Relaxed surfaces of W2RuN (P63/mmc)

Miller indices refer to the conventional cell with roughly a = 2.8 Å, c = 14.6 Å. A slab's termination, or an adsorbate's site, needn't be the most stable one. Unless it was free, the lattice is the bulk crystal's, which may come from another functional.

A (0001) slab (4 N, 4 Ru and 8 W atoms), relaxed in r2SCAN:
16
Lattice="2.8063 0 0 0 4.8607 0 0 0 29.423" pbc="T T F"
N 1.403 0.683 7.726
W 0 1.752 8.695
W 1.403 4.109 8.969
Ru 0 0.1 10.995
Ru 1.403 2.362 11.03
W 0 3.196 13.246
W 1.403 0.785 13.268
N 0 1.596 14.714
N 1.403 4.026 14.709
W 1.403 0.766 16.177
W 0 3.216 16.155
Ru 1.403 2.531 18.428
Ru 0 4.792 18.393
W 0 1.679 20.454
W 1.403 4.182 20.728
N 0 3.114 21.697

A (0001) slab (2 N, 2 Ru and 4 W atoms), relaxed in r2SCAN with the first 3 atoms held:
8
Lattice="2.8063 0 0 -1.4032 2.4304 0 0 0 27.2052" pbc="T T F"
Ru 0 0 12.494
W 1.403 0.81 14.712
N 0 1.62 16.164
W 0 1.62 7.419
N 1.403 0.81 8.796
W 0 1.62 10.3
W 1.403 0.81 17.639
Ru 0 0 19.689

A (10-10) slab (10 N, 10 Ru and 20 W atoms), relaxed in r2SCAN:
40
Lattice="2.8063 0 0 0 14.683 0 0 0 27.702" pbc="T T F"
N 1.403 3.671 7.475
W 0 2.298 8.245
W 0 5.044 8.245
Ru 1.403 0.049 9.15
Ru 1.403 7.292 9.15
N 1.403 11.012 9.221
N 0 3.671 9.822
W 0 9.549 9.772
W 0 12.476 9.772
W 1.403 2.206 10.627
W 1.403 5.136 10.627
Ru 0 7.344 11.411
Ru 0 14.68 11.411
W 1.403 9.568 12.156
W 1.403 12.457 12.156
N 1.403 3.671 12.255
N 0 11.012 13.007
W 0 2.217 13.072
W 0 5.124 13.072
Ru 1.403 0 13.851
Ru 1.403 7.342 13.851
W 0 9.559 14.63
W 0 12.466 14.63
N 0 3.671 14.695
N 1.403 11.012 15.447
W 1.403 2.226 15.546
W 1.403 5.115 15.546
Ru 0 0.003 16.291
Ru 0 7.339 16.291
W 1.403 9.547 17.075
W 1.403 12.477 17.075
W 0 2.207 17.93
W 0 5.134 17.93
N 0 11.012 17.88
N 1.403 3.671 18.481
Ru 1.403 7.391 18.552
Ru 1.403 14.634 18.552
W 0 9.639 19.457
W 0 12.385 19.457
N 1.403 11.012 20.226

A (10-11) slab (20 N, 20 Ru and 40 W atoms), relaxed in r2SCAN:
80
Lattice="2.8063 0 0 0 29.7656 0 0 0 26.7287" pbc="T T F"
N 1.403 3.509 7.647
Ru 0 7.212 7.618
N 0 18.368 7.627
W 0 2.054 8.195
W 1.403 16.873 8.154
N 0 10.762 8.279
N 1.403 25.655 8.276
W 0 4.857 8.512
W 1.403 9.24 8.628
W 1.403 19.595 8.61
W 0 24.155 8.63
Ru 0 14.484 8.707
Ru 1.403 29.384 8.718
W 1.403 12.149 9.012
W 0 27.037 9.023
Ru 0 21.725 9.668
Ru 1.403 6.843 9.89
N 1.403 17.984 9.93
N 0 3.066 9.977
W 1.403 1.508 10.497
W 0 16.383 10.468
Ru 1.403 14.075 10.939
W 1.403 23.84 10.925
Ru 0 28.973 10.941
W 1.403 4.394 10.98
W 0 8.9 10.969
W 0 19.285 11.001
W 0 11.756 11.375
W 1.403 26.659 11.382
N 1.403 10.213 12.011
Ru 1.403 21.413 11.985
N 0 25.105 11.977
Ru 0 6.472 12.218
N 0 17.574 12.315
N 1.403 2.71 12.354
W 0 1.128 12.906
W 1.403 16.009 12.899
W 1.403 18.895 13.336
W 0 3.995 13.377
W 1.403 8.489 13.393
Ru 0 13.692 13.364
W 0 23.39 13.352
Ru 1.403 28.575 13.364
W 1.403 11.375 13.83
W 0 26.256 13.823
N 0 9.811 14.414
N 1.403 24.675 14.375
Ru 0 20.913 14.51
Ru 1.403 5.971 14.744
N 1.403 17.171 14.718
N 0 2.279 14.752
W 1.403 0.725 15.347
W 0 15.628 15.353
W 0 8.099 15.728
W 1.403 22.99 15.749
W 1.403 3.545 15.804
Ru 1.403 13.31 15.79
W 0 18.485 15.759
Ru 0 28.177 15.787
W 1.403 25.876 16.232
W 0 11.002 16.261
N 1.403 9.401 16.798
Ru 1.403 20.541 16.839
N 0 24.318 16.752
Ru 0 5.659 17.061
W 0 0.347 17.706
W 1.403 15.235 17.716
Ru 0 12.9 18.021
Ru 1.403 27.766 18.011
W 0 3.229 18.098
W 1.403 7.789 18.119
W 1.403 18.145 18.101
W 0 22.528 18.217
N 0 16.622 18.449
N 1.403 1.73 18.453
W 0 25.33 18.534
W 1.403 10.511 18.574
N 0 9.016 19.102
Ru 0 20.172 19.11
N 1.403 23.876 19.082

A (20-21) slab (18 N, 18 Ru and 36 W atoms), relaxed in r2SCAN with the first 29 atoms held:
72
Lattice="2.8063 0 0 1.4032 29.4665 0 0 0 27.0523" pbc="T T F"
W 2.806 23.893 11.489
Ru 2.806 6.916 11.71
W 1.403 16.509 11.691
W 2.806 26.788 11.728
W 1.403 19.405 11.93
N 1.403 3.191 12.214
Ru 2.806 14.232 12.315
N 1.403 25.274 12.416
W 1.403 9.059 12.7
W 2.806 1.676 12.902
W 1.403 11.955 12.94
Ru 2.806 21.549 12.921
W 2.806 4.572 13.141
N 1.403 17.824 13.425
Ru 2.806 28.865 13.526
N 2.806 10.44 13.627
W 1.403 23.692 13.911
Ru 1.403 6.715 14.132
W 2.806 16.309 14.113
W 1.403 26.588 14.151
W 2.806 19.205 14.352
N 2.806 2.99 14.636
Ru 1.403 14.032 14.737
N 2.806 25.073 14.838
W 2.806 8.859 15.122
W 1.403 1.475 15.324
Ru 1.403 21.348 15.343
W 2.806 11.755 15.362
W 1.403 4.371 15.563
N 1.403 3.571 7.457
W 2.806 2.133 8.112
W 2.806 4.876 8.336
N 1.403 18.215 8.688
N 2.806 25.516 8.718
Ru 2.806 29.267 8.847
W 1.403 24.048 9.184
W 2.806 16.779 9.34
W 1.403 26.957 9.343
Ru 1.403 7.058 9.454
W 2.806 19.531 9.574
N 2.806 3.384 9.796
N 1.403 10.743 9.939
Ru 1.403 14.459 10.078
W 2.806 9.233 10.307
W 1.403 1.851 10.469
Ru 1.403 21.722 10.486
W 2.806 12.17 10.559
W 1.403 4.779 10.715
N 2.806 18.025 11.011
Ru 1.403 29.051 11.092
N 1.403 10.253 16.02
Ru 1.403 28.679 15.959
W 2.806 23.486 16.347
Ru 2.806 6.519 16.487
W 1.403 16.083 16.492
W 2.806 26.417 16.58
W 1.403 19.026 16.738
Ru 2.806 13.797 16.977
N 2.806 17.516 17.105
N 1.403 24.885 17.254
W 1.403 8.626 17.631
Ru 2.806 21.205 17.597
W 2.806 1.299 17.719
W 1.403 11.431 17.699
W 2.806 4.232 17.918
Ru 2.806 28.462 18.204
N 1.403 2.73 18.359
N 2.806 10.035 18.377
W 1.403 23.383 18.717
Ru 1.403 6.34 18.755
W 1.403 26.13 18.937
N 2.806 24.697 19.593
